Relaxed point defects in In2SeS (P3m1)

Each is one defect in a periodic cell, named by the atoms that it adds and removes. Nearby atoms may have rearranged, and its site needn't be the most stable one. Unless it was free, the lattice is the bulk crystal's, which may come from another functional.

One In vacancy (In23S12Se12, charge +1), relaxed in r2SCAN+rVV10:
47
Lattice="8.0199 0 -9.247 -4.0099 6.9454 -9.247 4.01 6.9454 9.247" pbc="T T T"
Se -0.041 6.984 -13.332
Se 6 3.498 -13.248
Se 4.002 7.099 -13.217
In 3.886 7.043 -9.458
In -0.098 6.746 -9.351
In 6.023 10.497 -9.238
S 8.038 2.42 -9.092
S 3.941 2.267 -7.907
S 6.016 5.839 -7.914
S 0.082 9.211 -7.893
In 6.196 3.332 -7.777
S 2.008 5.805 -7.787
S 4.01 9.277 -7.751
S 8.018 9.296 -7.724
S -2.007 5.82 -7.601
S 6.033 12.779 -7.622
In 3.905 2.269 -5.423
In 1.971 5.796 -5.39
In 5.991 5.86 -5.441
In 0.088 9.221 -5.402
In 4.032 9.306 -5.344
In 8.016 9.35 -5.311
In -2.151 5.902 -5.182
In 6.145 12.861 -5.198
Se 6.3 3.279 -5.076
Se 9.717 3.269 -5.063
Se 4.014 6.93 -4.151
Se 8.006 6.95 -4.176
Se 2.026 3.498 -4.098
Se 0.026 6.973 -4.095
Se 1.986 10.431 -4.1
Se 5.992 10.448 -4.061
In 6.157 3.558 -0.187
In 0.018 7.121 -0.241
In 5.845 10.495 -0.16
In 0.028 13.405 -0.206
In 8.119 6.742 -0.102
In 4.164 7.052 -0.138
In 2.036 10.475 0.048
S 2.027 5.853 1.358
In 1.845 3.344 1.481
S 6.017 5.788 1.487
S 4.011 9.241 1.567
In 2.013 5.854 3.838
In 6.029 5.799 3.892
In 3.959 9.299 3.973
Se 3.98 6.921 5.147

One In vacancy (In23S12Se12, charge +3), relaxed in r2SCAN+rVV10:
47
Lattice="8.0199 0 -9.247 -4.0099 6.9454 -9.247 4.01 6.9454 9.247" pbc="T T T"
In 4.008 7.075 -16.891
Se 3.999 7.237 -14.209
Se -0.04 6.942 -13.367
Se 5.992 3.467 -13.24
In 0.093 6.863 -9.523
In 3.875 7.033 -9.456
In 6.043 10.304 -9.428
S 8.026 2.299 -8.922
S 3.932 2.265 -7.9
S 6.031 5.898 -7.908
S 0.083 9.217 -7.886
S -1.911 5.78 -7.795
S 2.024 5.804 -7.779
S 4.021 9.276 -7.778
S 5.931 12.705 -7.823
In 6.11 3.429 -7.735
S 8.025 9.318 -7.744
In 3.895 2.266 -5.408
In 2.018 5.76 -5.379
In 5.996 5.889 -5.412
In 0.105 9.207 -5.394
In 4.007 9.245 -5.365
In -1.924 5.7 -5.307
In 8.02 9.304 -5.343
In 5.917 12.646 -5.335
Se 6.28 3.306 -5.055
Se 9.748 3.291 -5.036
Se 2.034 3.478 -4.056
Se 0.03 6.936 -4.106
Se 4.013 6.92 -4.108
Se 8.007 6.961 -4.139
Se 2.001 10.406 -4.098
Se 5.997 10.402 -4.06
In 7.93 6.843 -0.284
In 0.038 7.148 -0.278
In 6.153 3.577 -0.196
In 4.148 7.083 -0.13
In 2.04 10.305 -0.113
In 5.83 10.496 -0.137
S 2.001 5.892 1.388
In 1.91 3.424 1.532
S 6.001 5.798 1.477
S 3.995 9.274 1.595
In 5.98 5.764 3.878
In 2.017 5.879 3.88
In 4.002 9.247 4.001
Se 3.998 6.898 5.213

One In vacancy (In23S12Se12, charge -1), relaxed in r2SCAN+rVV10:
47
Lattice="8.0199 0 -9.247 -4.0099 6.9454 -9.247 4.01 6.9454 9.247" pbc="T T T"
Se 4.011 6.903 -13.655
Se 5.939 10.323 -13.453
Se 6.005 3.513 -13.414
Se 0.059 6.87 -13.42
In 2.025 3.488 -9.265
In 6.003 3.634 -9.312
In 0.12 6.952 -9.318
In 4.028 6.98 -9.279
In 5.952 10.368 -9.296
S 8.023 2.382 -8.038
S -1.952 5.798 -8.022
S 5.978 12.731 -7.989
S 4.05 2.344 -7.762
S -0.022 9.3 -7.797
S 2.076 5.784 -7.692
S 6.037 5.91 -7.679
S 3.945 9.259 -7.68
S 8.03 9.342 -7.74
In 8.012 2.283 -5.666
In -1.989 5.722 -5.65
In 5.987 12.667 -5.617
In 4.008 2.27 -5.365
In -0.007 9.218 -5.399
In 2.013 5.727 -5.293
In 6.013 5.761 -5.284
In 3.993 9.2 -5.281
In 8.013 9.22 -5.345
Se 6.084 3.384 -4.191
Se -0.077 6.877 -4.2
Se 6.006 10.448 -4.154
Se 1.956 10.348 -4.053
Se 2.039 3.409 -4.037
Se 3.999 6.892 -4.006
Se 8.014 6.945 -4.03
In 2.018 3.65 -0.06
In 6.027 3.527 -0.031
In 7.937 6.95 -0.044
In 0.016 7.027 -0.026
In 4.009 6.991 0.001
In 2.102 10.364 -0.045
S 5.958 5.801 1.572
S 1.998 5.911 1.582
S 4.082 9.263 1.59
In 5.992 5.732 3.969
In 1.999 5.765 3.976
In 4.02 9.2 3.986
Se 4.004 6.896 5.277

One In vacancy (In23S12Se12, charge -3), relaxed in r2SCAN+rVV10:
47
Lattice="8.0199 0 -9.247 -4.0099 6.9454 -9.247 4.01 6.9454 9.247" pbc="T T T"
Se 6.029 3.369 -13.431
Se 5.828 10.261 -13.405
Se -0.056 6.91 -13.342
Se 3.988 6.907 -13.11
In 2.136 3.474 -9.357
In 4.157 6.885 -9.355
In 6.085 10.64 -9.359
In 6.041 3.554 -9.336
In -0.128 6.977 -9.237
S 8.046 2.362 -8.101
S 4.029 9.319 -7.926
S 2.007 5.83 -7.849
S 0.004 9.294 -7.761
S 8.027 9.296 -7.826
S 4.034 2.374 -7.687
S -2.02 5.832 -7.585
S 6.053 5.826 -7.64
S 6.045 12.804 -7.615
In 3.993 9.215 -5.537
In 1.964 5.757 -5.441
In 8.005 9.21 -5.417
In 4.154 2.332 -5.266
In -0.192 9.275 -5.347
In 6.051 5.593 -5.233
In -2.14 5.847 -5.165
In 6.123 12.813 -5.199
Se 1.998 10.371 -4.266
Se 1.955 3.438 -4.227
Se 3.97 6.937 -4.228
Se 5.96 10.335 -4.212
Se 6.118 3.362 -4.057
Se 0.029 6.934 -4.12
Se 8.013 6.951 -4.083
In 5.936 3.516 -0.154
In 2.013 3.569 -0.111
In 3.919 6.889 -0.103
In 1.96 10.625 -0.071
In 0.029 0.01 -0.039
In 0.023 6.87 0.021
In 8.162 7.04 0.03
S 4.006 9.304 1.342
S 6.033 5.86 1.413
S 2.019 5.84 1.6
In 3.995 9.206 3.738
In 6.02 5.768 3.819
In 1.96 5.596 4.015
Se 4.019 6.933 5.058

One In vacancy (In23S12Se12, charge +2, atomic moments summing to 0.6 μB), relaxed in r2SCAN+rVV10:
47
Lattice="8.0199 0 -9.247 -4.0099 6.9454 -9.247 4.01 6.9454 9.247" pbc="T T T"
In 4.017 7.016 -17.084
Se 4.008 7.237 -14.35
Se -0.002 6.958 -13.372
Se 5.983 3.482 -13.205
In 0.122 6.866 -9.48
In 3.848 7.042 -9.409
In 6.054 10.246 -9.395
S 8.03 2.316 -9.023
S 3.818 2.28 -7.887
In 6.061 3.461 -7.912
S 5.989 5.988 -7.89
S 0.193 9.215 -7.865
S -1.858 5.674 -7.822
S 5.882 12.617 -7.843
S 2.028 5.805 -7.718
S 4.041 9.265 -7.738
S 8.02 9.309 -7.689
In 3.891 2.289 -5.417
In -1.932 5.682 -5.353
In 5.984 5.889 -5.418
In 0.095 9.228 -5.393
In 5.933 12.643 -5.372
In 1.998 5.77 -5.319
In 4.007 9.241 -5.327
In 8.018 9.292 -5.291
Se 6.284 3.308 -5.178
Se 9.735 3.298 -5.157
Se -0.014 6.95 -4.104
Se 4.012 6.918 -4.069
Se 8.009 6.935 -4.128
Se 1.999 10.409 -4.072
Se 2.037 3.477 -4.012
Se 5.994 10.416 -4.037
In 6.206 3.592 -0.151
In 7.908 6.869 -0.237
In 0.043 7.154 -0.242
In 4.189 7.115 -0.087
In 2.033 10.222 -0.084
In 5.751 10.515 -0.081
In 1.968 3.448 1.361
S 2.059 5.97 1.391
S 6.003 5.796 1.526
S 3.97 9.262 1.658
In 5.995 5.782 3.926
In 2.03 5.881 3.864
In 3.996 9.242 4.066
Se 3.993 6.885 5.257

One In vacancy (In23S12Se12, charge -2, atomic moments summing to 0.5 μB), loosely relaxed in r2SCAN+rVV10:
47
Lattice="8.0199 0 -9.247 -4.0099 6.9454 -9.247 4.01 6.9454 9.247" pbc="T T T"
Se 5.789 10.241 -13.483
Se 6.001 3.409 -13.419
Se -0.041 6.889 -13.395
Se 3.983 6.971 -13.272
In 4.077 6.947 -9.372
In 6.068 10.567 -9.357
In 2.096 3.502 -9.333
In 6.058 3.522 -9.279
In -0.057 6.939 -9.313
In 7.985 6.97 -9.317
S 4.027 9.319 -7.878
S 7.994 2.378 -7.769
S 2.01 5.842 -7.819
S 0.054 9.298 -7.762
S 8.046 9.304 -7.811
S 4.031 2.384 -7.713
S -2.004 5.832 -7.699
S 6.029 5.851 -7.724
S 6.03 12.806 -7.72
In 3.997 9.197 -5.477
In 1.976 5.725 -5.411
In 7.999 9.209 -5.402
In 4.151 2.318 -5.29
In 6.029 5.564 -5.316
In -2.158 5.835 -5.278
In -0.171 9.26 -5.314
In 6.12 12.793 -5.295
Se 1.985 3.421 -4.163
Se -0.002 6.9 -4.165
Se 3.992 6.905 -4.219
Se 8.005 6.91 -4.165
Se 1.993 10.361 -4.239
Se 5.969 10.357 -4.208
Se 6.128 3.352 -4.1
In 6.038 3.55 -0.177
In 4.042 7.028 -0.119
In 2.021 10.534 -0.061
In 0.015 0.111 -0.029
In 8.109 7.058 -0.038
In 1.938 3.479 0.473
S 6.036 5.86 1.41
S 4.035 9.315 1.439
S 2.042 5.876 1.51
In 6.015 5.749 3.815
In 3.991 9.21 3.846
In 1.956 5.578 3.951
Se 3.991 6.886 5.047

One Se vacancy (In24S12Se11, charge +2), relaxed in r2SCAN+rVV10:
47
Lattice="8.0199 0 -9.247 -4.0099 6.9454 -9.247 4.01 6.9454 9.247" pbc="T T T"
In 5.329 6.429 -14.806
Se 0.194 6.837 -13.369
Se 5.981 10.367 -13.326
In 5.993 3.467 -9.351
In 2.074 3.647 -9.435
In 0.147 7.193 -9.393
In 5.895 10.532 -9.449
In 3.976 6.978 -9.301
S 8.106 2.384 -7.991
S -2.067 6.003 -7.994
S 3.992 2.372 -7.756
S 6.011 5.784 -7.832
S 1.959 5.852 -7.761
S 7.927 9.25 -7.843
S 6.038 12.835 -7.811
S 4.064 9.276 -7.747
S 0.053 9.361 -7.668
In 8.136 2.222 -5.556
In 5.972 5.644 -5.417
In 1.831 5.737 -5.353
In 7.859 9.048 -5.371
In 6.272 12.634 -5.394
In 4.061 2.216 -5.332
In 0.015 9.211 -5.252
In 3.993 9.163 -5.338
Se 6.145 3.309 -4.188
Se -0.304 6.833 -4.22
Se 3.959 6.811 -4.156
Se 2.041 3.41 -4.088
Se 7.976 6.811 -4.102
Se 6.023 10.332 -4.075
Se 2.046 10.321 -3.993
In 0.049 6.819 -0.201
In 4.046 6.785 -0.157
In 2.199 3.576 -0.071
In 6.069 3.513 -0.036
In 8.026 6.995 0.199
S 4.075 9.245 1.415
S 2.021 5.858 1.504
S 6.048 5.844 1.564
In 1.996 10.55 1.646
In 2.015 5.707 3.897
In 4.167 9.123 3.886
In 6.131 5.675 3.983
Se 1.943 10.549 4.417
Se 4.035 6.865 5.146
In 3.851 7.054 8.841

One Se vacancy (In24S12Se11, charge -2), relaxed in r2SCAN+rVV10:
47
Lattice="8.0199 0 -9.247 -4.0099 6.9454 -9.247 4.01 6.9454 9.247" pbc="T T T"
In 2.068 6.258 -14.65
In 3.988 8.415 -14.607
Se 5.951 3.752 -13.475
Se 5.83 10.279 -13.439
Se -0.203 6.939 -13.292
In 4.055 6.941 -9.331
In 0.075 7.007 -9.323
In 6.036 10.373 -9.35
In 6.03 3.321 -9.247
S -1.889 5.735 -7.907
S 5.965 12.668 -7.85
S 6.037 5.739 -7.808
S 2.08 5.779 -7.782
S 4.001 9.241 -7.779
S 8.042 9.252 -7.756
S 8.017 2.207 -7.734
S 0.013 9.247 -7.654
S 4.02 2.292 -7.622
In -2.11 6.248 -5.462
In 6.077 5.668 -5.392
In 2.07 5.836 -5.375
In 4.074 9.371 -5.369
In 8 9.389 -5.349
In 3.999 2.32 -5.198
In -0.037 9.264 -5.233
Se 6.154 3.349 -4.177
Se 4.127 6.983 -4.195
Se 7.996 7.003 -4.171
Se 6.027 10.683 -4.226
Se 1.959 3.538 -4.083
Se 0.139 6.944 -4.07
Se 2.015 10.475 -4.133
In 0.014 6.966 -0.067
In 3.976 6.968 -0.06
In 2.061 10.343 -0.092
In 0.018 13.831 -0.132
In 1.993 3.314 0.003
In 5.962 3.445 -0.038
In 8.04 7.002 -0.047
In 6.099 10.355 -0.01
S 1.983 5.727 1.442
S 5.984 5.799 1.454
S 4.05 9.255 1.523
In 1.89 5.663 3.853
In 5.905 5.848 3.857
In 3.91 9.373 3.928
Se 3.842 6.968 5.056

One Se vacancy (In24S12Se11, charge -4), relaxed in r2SCAN+rVV10:
47
Lattice="8.0199 0 -9.247 -4.0099 6.9454 -9.247 4.01 6.9454 9.247" pbc="T T T"
In 3.992 8.377 -13.796
Se 0.052 6.881 -13.513
Se 5.985 3.664 -13.421
Se 6.04 10.492 -13.282
In 0.269 7.057 -9.45
In 6.017 10.166 -9.453
In 4.1 6.879 -9.306
In 6.295 3.244 -8.998
S -1.838 5.732 -8.372
S 5.881 12.662 -8.411
S 3.97 9.205 -7.763
S 4.031 2.343 -7.667
S 2.105 5.759 -7.744
S 6.077 5.772 -7.703
S -0.019 9.289 -7.733
S 8.043 9.302 -7.695
S 8.031 2.061 -7.248
In -2.492 6.09 -5.86
In 6.457 13.076 -5.886
In 4.058 9.361 -5.353
In 6.012 5.742 -5.291
In 1.993 5.862 -5.326
In -0.091 9.271 -5.302
In 8.012 9.358 -5.268
In 4.05 2.329 -5.234
Se -0.118 6.888 -4.303
Se 1.991 10.45 -4.164
Se 5.997 10.62 -4.248
Se 1.981 3.525 -4.085
Se 4.028 7.036 -4.128
Se 8.008 6.986 -4.106
Se 5.962 3.539 -3.998
In 0.024 0.29 -0.236
In 7.787 7.084 -0.17
In 2.056 10.189 -0.167
In 6 3.451 -0.043
In 0.012 6.998 -0.027
In 3.964 6.953 -0.036
In 6.065 10.383 -0.009
In 1.717 3.256 0.222
S 1.982 5.781 1.513
S 5.94 5.764 1.486
S 4.072 9.251 1.552
In 1.969 5.751 3.923
In 5.991 5.866 3.9
In 3.931 9.377 3.966
Se 3.957 7.014 5.112

One Se vacancy (In24S12Se11, charge -1, atomic moments summing to 0.6 μB), relaxed in r2SCAN+rVV10:
47
Lattice="8.0199 0 -9.247 -4.0099 6.9454 -9.247 4.01 6.9454 9.247" pbc="T T T"
In 2.127 6.161 -14.653
In 3.986 8.552 -14.648
Se 5.933 3.703 -13.45
Se 5.843 10.257 -13.434
Se -0.096 6.925 -13.298
In 5.996 3.335 -9.271
In 4.03 6.948 -9.327
In 0.062 7.018 -9.307
In 6.051 10.432 -9.301
S -1.957 5.788 -7.88
S 8.025 2.253 -7.778
S 6.025 5.741 -7.824
S 2.046 5.792 -7.772
S 4.036 9.262 -7.78
S 8.034 9.253 -7.765
S 6.01 12.738 -7.846
S 0.034 9.256 -7.662
S 3.997 2.313 -7.634
In 6.062 5.659 -5.412
In 2.025 5.819 -5.364
In -2.162 6.154 -5.445
In 4.068 9.346 -5.366
In 8.001 9.33 -5.353
In 3.986 2.313 -5.214
In -0.013 9.259 -5.245
Se 6.152 3.328 -4.178
Se 4.103 6.953 -4.193
Se 7.999 6.953 -4.173
Se 6.046 10.637 -4.207
Se 1.956 3.519 -4.068
Se 0.048 6.929 -4.077
Se 2.026 10.454 -4.106
In 0.019 6.936 -0.085
In 4.004 6.97 -0.057
In 2.037 3.343 -0.021
In 5.988 3.463 -0.042
In 8.022 7.027 -0.04
In 2.025 10.403 -0.032
In 6.06 10.373 -0.02
S 1.998 5.734 1.437
S 6.012 5.807 1.474
S 4.006 9.272 1.523
In 1.915 5.653 3.844
In 5.958 5.829 3.88
In 3.919 9.351 3.932
Se 3.876 6.941 5.063
In 4.026 6.947 9.054

One Se vacancy (In24S12Se11, charge -3, atomic moments summing to 0.6 μB), relaxed in r2SCAN+rVV10:
47
Lattice="8.0199 0 -9.247 -4.0099 6.9454 -9.247 4.01 6.9454 9.247" pbc="T T T"
In 5.476 5.972 -15.075
In 3.984 8.514 -13.715
Se 0.203 6.883 -13.611
Se 5.975 3.639 -13.432
Se 6.057 10.526 -13.257
In 0.21 7.066 -9.438
In 6.027 10.205 -9.426
In 4.094 6.867 -9.317
In 6.318 3.231 -8.979
S -1.872 5.731 -8.259
S 5.905 12.671 -8.269
S 2.062 5.787 -7.769
S 3.985 9.202 -7.788
S 0 9.314 -7.757
S 4.008 2.382 -7.699
S 6.077 5.773 -7.712
S 8.043 9.284 -7.713
S 8.029 2.001 -7.18
In 6.533 12.932 -5.83
In 1.923 5.862 -5.352
In 4.039 9.342 -5.381
In 4.065 2.37 -5.27
In 5.993 5.762 -5.303
In -0.109 9.308 -5.331
In 8.013 9.309 -5.288
Se -0.246 6.894 -4.372
Se 6.002 10.582 -4.256
Se 1.992 10.451 -4.182
Se 1.978 3.526 -4.102
Se 3.971 7.027 -4.146
Se 8.01 6.971 -4.103
Se 5.935 3.579 -3.969
In 0.015 0.275 -0.179
In 2.044 10.216 -0.156
In 6.026 3.478 -0.066
In 7.841 7.093 -0.149
In 3.971 6.949 -0.042
In 0.018 6.971 -0.042
In 6.031 10.414 -0.04
In 1.695 3.24 0.243
S 1.987 5.779 1.51
S 5.976 5.788 1.467
S 4.058 9.255 1.531
In 1.995 5.771 3.916
In 6.067 5.867 3.878
In 3.942 9.363 3.943
Se 4.018 7.008 5.099

One S vacancy (In24S11Se12, charge +2), relaxed in r2SCAN+rVV10:
47
Lattice="8.0199 0 -9.247 -4.0099 6.9454 -9.247 4.01 6.9454 9.247" pbc="T T T"
Se 3.987 7.099 -13.665
Se 5.835 10.34 -13.679
Se 0.023 6.918 -13.289
Se 5.967 3.479 -13.25
In 4.182 7.054 -9.505
In 6.075 10.448 -9.355
In 7.868 0.523 -9.16
In 6.219 3.289 -8.872
S 0.027 9.365 -7.969
S -2.077 5.707 -7.938
S 2.158 5.709 -7.865
S 6.026 5.786 -7.788
S 4.043 9.262 -7.808
S 5.976 12.804 -7.843
S 3.93 2.363 -7.709
In 0.037 6.925 -7.664
S 8.036 9.335 -7.723
In 8 2.276 -6.218
In -2.252 5.598 -5.469
In -0.002 9.561 -5.494
In 2.253 5.61 -5.399
In 6.073 5.723 -5.365
In 4.028 9.238 -5.405
In 5.974 12.726 -5.429
In 4.06 2.282 -5.288
In 7.993 9.222 -5.318
Se 0.005 6.931 -4.844
Se 6.229 3.344 -4.336
Se 4.068 6.921 -4.119
Se 8.038 6.919 -4.106
Se 2.012 10.384 -4.118
Se 5.986 10.44 -4.129
Se 2.06 3.453 -3.978
In 6.269 3.667 -0.222
In 7.907 6.994 -0.056
In -0.021 7.058 -0.112
In 2.106 10.111 -0.138
In 5.884 10.191 -0.148
In 4.093 7.04 -0.002
In 1.47 3.349 0.18
S 2.003 5.809 1.39
S 5.979 5.777 1.571
S 4.008 9.281 1.684
In 1.991 5.809 3.812
In 6.022 5.825 3.974
In 4.014 9.236 4.082
Se 3.959 6.877 5.232

One interstitial In atom (In25S12Se12, charge +1), loosely relaxed in r2SCAN+rVV10:
49
Lattice="8.0199 0 -9.247 -4.0099 6.9454 -9.247 4.01 6.9454 9.247" pbc="T T T"
In 4.066 7.852 -16.718
Se 6.109 3.313 -13.318
Se -0.095 6.914 -13.295
Se 6.036 10.422 -13.199
Se 4.02 6.836 -12.784
In 5.766 3.735 -9.667
In 2.129 3.551 -9.329
In 7.932 6.92 -9.201
In -0.105 6.993 -9.164
In 1.987 10.258 -9.245
In 4.187 7.018 -9.13
In 6.017 10.531 -9.064
S 4.14 2.3 -7.771
S 2.038 5.872 -7.766
S 8.018 9.272 -7.661
S 6.087 5.679 -7.581
S -0.096 9.309 -7.641
S 4.033 9.348 -7.582
S 6.246 12.917 -7.36
S -2.085 6.057 -7.34
In 4.078 2.252 -5.358
In 2.014 5.775 -5.365
In 8.016 9.2 -5.254
In 6.047 5.699 -5.185
In -0.02 9.208 -5.237
In 4.023 9.199 -5.188
In 8.017 2.171 -5.028
In -2.025 5.781 -4.908
In 6.087 12.696 -4.925
Se 1.969 3.395 -4.263
Se 1.997 10.451 -4.071
Se 3.997 6.861 -4.01
Se 8.092 6.876 -4.022
Se 5.964 3.393 -3.915
Se 0.117 6.932 -3.929
Se 6.041 10.29 -3.904
In 11.258 6.298 -1.358
In 2.385 3.585 -0.475
S -0.002 1.929 -0.419
In 3.938 6.95 -0.145
In 8.315 6.925 0.101
In 1.733 10.84 0.06
S 3.89 9.439 1.233
S 6.095 5.81 1.317
S 1.944 5.694 1.426
In 3.997 9.288 3.62
In 6.111 5.693 3.726
In 1.962 5.671 3.823
Se 4.048 6.941 4.829

One interstitial In atom (In25S12Se12, charge +3), relaxed in r2SCAN+rVV10:
49
Lattice="8.0199 0 -9.247 -4.0099 6.9454 -9.247 4.01 6.9454 9.247" pbc="T T T"
Se 3.834 6.948 -13.453
Se 5.906 3.426 -13.399
Se 0 6.894 -13.393
Se 5.856 10.436 -13.378
In 1.795 5.924 -10.502
In 5.951 10.449 -9.464
In 5.923 3.535 -9.446
In 3.888 7.025 -8.822
In 1.927 3.645 -8.731
In -0.053 7.062 -8.634
S 5.953 12.831 -7.996
S 7.917 2.44 -7.861
S 7.992 9.396 -7.895
S 3.911 2.396 -7.77
S 5.934 5.887 -7.828
S 3.929 9.339 -7.756
S -2.087 5.916 -7.691
S -0.065 9.378 -7.669
S 1.941 5.894 -7.264
In 5.925 12.717 -5.604
In 7.922 2.329 -5.458
In 7.939 9.253 -5.497
In 5.897 5.803 -5.386
In 3.91 2.319 -5.321
In -2.08 5.781 -5.251
In 3.89 9.235 -5.318
In -0.105 9.262 -5.224
In 1.911 5.78 -4.8
Se 5.931 3.491 -4.169
Se 7.925 6.971 -4.216
Se 5.95 10.465 -4.243
Se 1.896 3.327 -3.971
Se 1.927 10.393 -4.028
Se -0.193 6.996 -3.892
Se 4.033 6.995 -3.95
In -0.011 0.153 -0.203
In 7.851 6.989 -0.186
In 1.955 10.604 -0.173
In 1.944 3.596 -0.109
In 5.938 3.627 -0.104
In 4.059 6.925 -0.09
In 0.012 7.055 -0.142
S 1.974 5.893 1.43
S 3.936 9.343 1.443
S 6.003 5.835 1.562
In 1.916 5.779 3.829
In 3.923 9.243 3.882
In 5.908 5.755 3.965
Se 3.889 6.941 5.131

One interstitial In atom (In25S12Se12, charge -1), relaxed in r2SCAN+rVV10:
49
Lattice="8.0199 0 -9.247 -4.0099 6.9454 -9.247 4.01 6.9454 9.247" pbc="T T T"
In 2.118 5.891 -14.205
Se 6.015 3.58 -13.404
Se -0.129 6.934 -13.294
Se 5.937 10.498 -13.128
Se 3.918 6.992 -12.721
In 0.5 7.094 -9.65
In 5.932 3.646 -9.369
In 1.773 10.174 -9.21
In 2.3 3.567 -9.15
In 4.224 6.862 -9.078
In 7.94 6.872 -9.106
In 6.146 10.664 -9.062
S 4.043 9.329 -7.721
S 8.078 9.261 -7.657
S 2.038 5.836 -7.599
In -2.759 7.405 -7.56
S 4.19 2.343 -7.499
S -0.402 8.97 -7.534
S 6.138 5.675 -7.388
S 6.486 12.886 -7.357
In 7.883 2.232 -5.407
In 3.995 9.285 -5.324
In 7.978 9.309 -5.251
In 1.918 5.88 -5.195
In 4.063 2.414 -5.084
In -2.22 6.074 -5.127
In -0.162 9.28 -5.122
In 6.011 5.76 -4.988
Se 1.956 10.538 -4.214
Se 1.899 3.509 -4.05
Se 3.941 7.037 -3.962
Se 5.954 10.388 -3.965
Se 8.068 7.034 -3.92
Se -0.023 7.002 -3.838
Se 5.981 3.503 -3.704
In 1.95 10.031 -0.398
In 2.39 3.62 -0.332
S 2.06 12.789 -0.185
In 3.943 6.943 -0.079
S 0.162 2.014 -0.022
In 8.505 7.008 0.214
S 6.12 5.783 1.286
S 4.094 9.374 1.344
S 2.007 5.736 1.569
In 6.03 5.854 3.681
In 3.964 9.428 3.737
In 1.92 5.742 3.981
Se 4.027 7.063 4.909
In 3.533 6.485 8.04

One interstitial In atom (In25S12Se12, charge -3), relaxed in r2SCAN+rVV10:
49
Lattice="8.0199 0 -9.247 -4.0099 6.9454 -9.247 4.01 6.9454 9.247" pbc="T T T"
Se 5.895 3.635 -13.334
Se -0.212 6.938 -13.319
Se 3.89 6.958 -12.881
Se 5.882 10.412 -12.943
In 0.88 6.671 -10.218
S 0.052 9.179 -9.465
S -1.628 5.814 -9.373
In 6.128 3.645 -9.224
In 6.124 10.531 -9.068
In 2.151 3.681 -9.035
In 4.139 6.775 -8.962
In 8.093 6.752 -8.932
In -1.567 7.939 -7.817
S 4.157 2.366 -7.569
S 4.061 9.23 -7.635
S 8.103 9.227 -7.565
S 1.94 5.932 -7.43
S 6.273 12.772 -7.393
S 6.122 5.686 -7.26
In 7.824 2.31 -5.507
In -2.262 6.099 -5.474
In -0.463 9.18 -5.408
In 4.009 2.409 -5.156
In 3.852 9.259 -5.244
In 7.907 9.303 -5.162
In 1.763 5.911 -5.024
In 6.04 12.807 -4.988
In 5.903 5.749 -4.855
Se 1.73 10.406 -4.246
Se 1.852 3.454 -4.053
Se 5.837 10.382 -3.924
Se -0.193 7.001 -3.773
Se 3.847 7.035 -3.828
Se 7.946 7.046 -3.789
Se 5.806 3.477 -3.634
In 2.039 4.026 -0.771
In 6.451 3.617 -0.314
In 2.005 10.045 -0.297
In 3.828 6.875 0.133
S 0.417 2.044 0.232
In 8.374 6.954 0.203
S 6.057 5.815 1.436
S 4.067 9.334 1.511
S 2.062 5.582 1.867
In 5.851 5.787 3.83
In 3.801 9.375 3.901
In 1.856 5.674 4.271
Se 3.949 7.061 5.153
In 3.805 6.485 8.481

One interstitial In atom (In25S12Se12, charge +2, atomic moments summing to 0.6 μB), relaxed in r2SCAN+rVV10:
49
Lattice="8.0199 0 -9.247 -4.0099 6.9454 -9.247 4.01 6.9454 9.247" pbc="T T T"
Se 3.85 6.976 -13.474
Se 5.897 3.457 -13.377
Se -0.04 6.922 -13.436
Se 5.862 10.434 -13.381
In 1.878 5.842 -10.803
In 5.905 3.604 -9.411
In 5.927 10.444 -9.424
In 3.83 7 -8.865
In 1.918 3.663 -8.799
In 0.01 7.005 -8.8
S 5.946 12.83 -7.968
S 7.915 2.446 -7.877
S 7.991 9.391 -7.884
S 3.924 2.392 -7.777
S 5.929 5.914 -7.777
S -2.071 5.899 -7.702
S -0.068 9.331 -7.665
S 3.931 9.337 -7.727
S 1.933 5.873 -7.265
In 5.92 12.733 -5.577
In 7.919 2.353 -5.476
In 7.95 9.261 -5.485
In 5.897 5.821 -5.352
In 3.896 2.344 -5.348
In -2.063 5.8 -5.277
In 3.889 9.244 -5.301
In -0.101 9.246 -5.237
In 1.911 5.795 -4.825
Se 5.927 3.492 -4.169
Se 7.931 6.988 -4.184
Se 5.959 10.47 -4.232
Se 1.915 10.414 -4.037
Se 1.915 3.349 -3.939
Se -0.194 6.997 -3.87
Se 4.027 7.01 -3.923
In 0.009 0.123 -0.164
In 7.847 6.997 -0.161
In 1.989 3.564 -0.079
In 5.923 3.559 -0.071
In -0.009 7.032 -0.101
In 4.007 6.969 -0.063
In 2.002 10.576 -0.123
S 5.962 5.821 1.526
S 1.959 5.87 1.458
S 3.944 9.332 1.51
In 1.916 5.79 3.856
In 5.893 5.764 3.928
In 3.928 9.266 3.937
Se 3.896 6.939 5.149

One interstitial In atom (In25S12Se12, charge -2, atomic moments summing to 0.6 μB), loosely relaxed in r2SCAN+rVV10:
49
Lattice="8.0199 0 -9.247 -4.0099 6.9454 -9.247 4.01 6.9454 9.247" pbc="T T T"
Se 5.895 3.616 -13.385
Se -0.185 6.905 -13.243
Se 5.87 10.369 -13.071
Se 3.927 6.918 -12.813
In 0.777 6.553 -10.17
S 0.131 9.086 -9.513
S -1.718 5.865 -9.401
In 6.012 3.62 -9.194
In 6.122 10.664 -9.075
In 2.118 3.645 -8.981
In 8.06 6.729 -8.99
In 3.964 6.789 -8.954
In -1.526 7.911 -7.767
S 8.062 9.227 -7.663
S 4.045 9.267 -7.713
S 4.09 2.371 -7.466
S 1.851 5.899 -7.381
S 6.03 5.743 -7.344
S 6.285 12.832 -7.334
In 7.818 2.178 -5.519
In -2.234 6.109 -5.424
In -0.367 9.149 -5.419
In 3.866 9.259 -5.308
In 7.929 9.285 -5.25
In 4.012 2.391 -5.043
In 1.771 5.896 -4.965
In 5.918 5.752 -4.925
In 6.07 12.784 -4.923
Se 1.774 10.405 -4.252
Se 1.845 3.446 -3.969
Se 5.865 10.329 -3.97
Se 3.881 7.045 -3.871
Se 7.973 7.033 -3.872
Se 5.898 3.494 -3.664
Se -0.177 7.013 -3.732
In 2.185 3.991 -0.717
In 6.425 3.648 -0.331
In 1.992 10.047 -0.33
In 3.871 6.872 0.096
In 8.39 7.012 0.268
S 0.468 2.205 0.407
S 6.076 5.811 1.425
S 4.026 9.306 1.502
S 2.07 5.622 1.792
In 5.892 5.79 3.832
In 3.839 9.361 3.906
In 1.879 5.661 4.202
Se 3.961 7.029 5.128
In 3.72 6.715 8.534
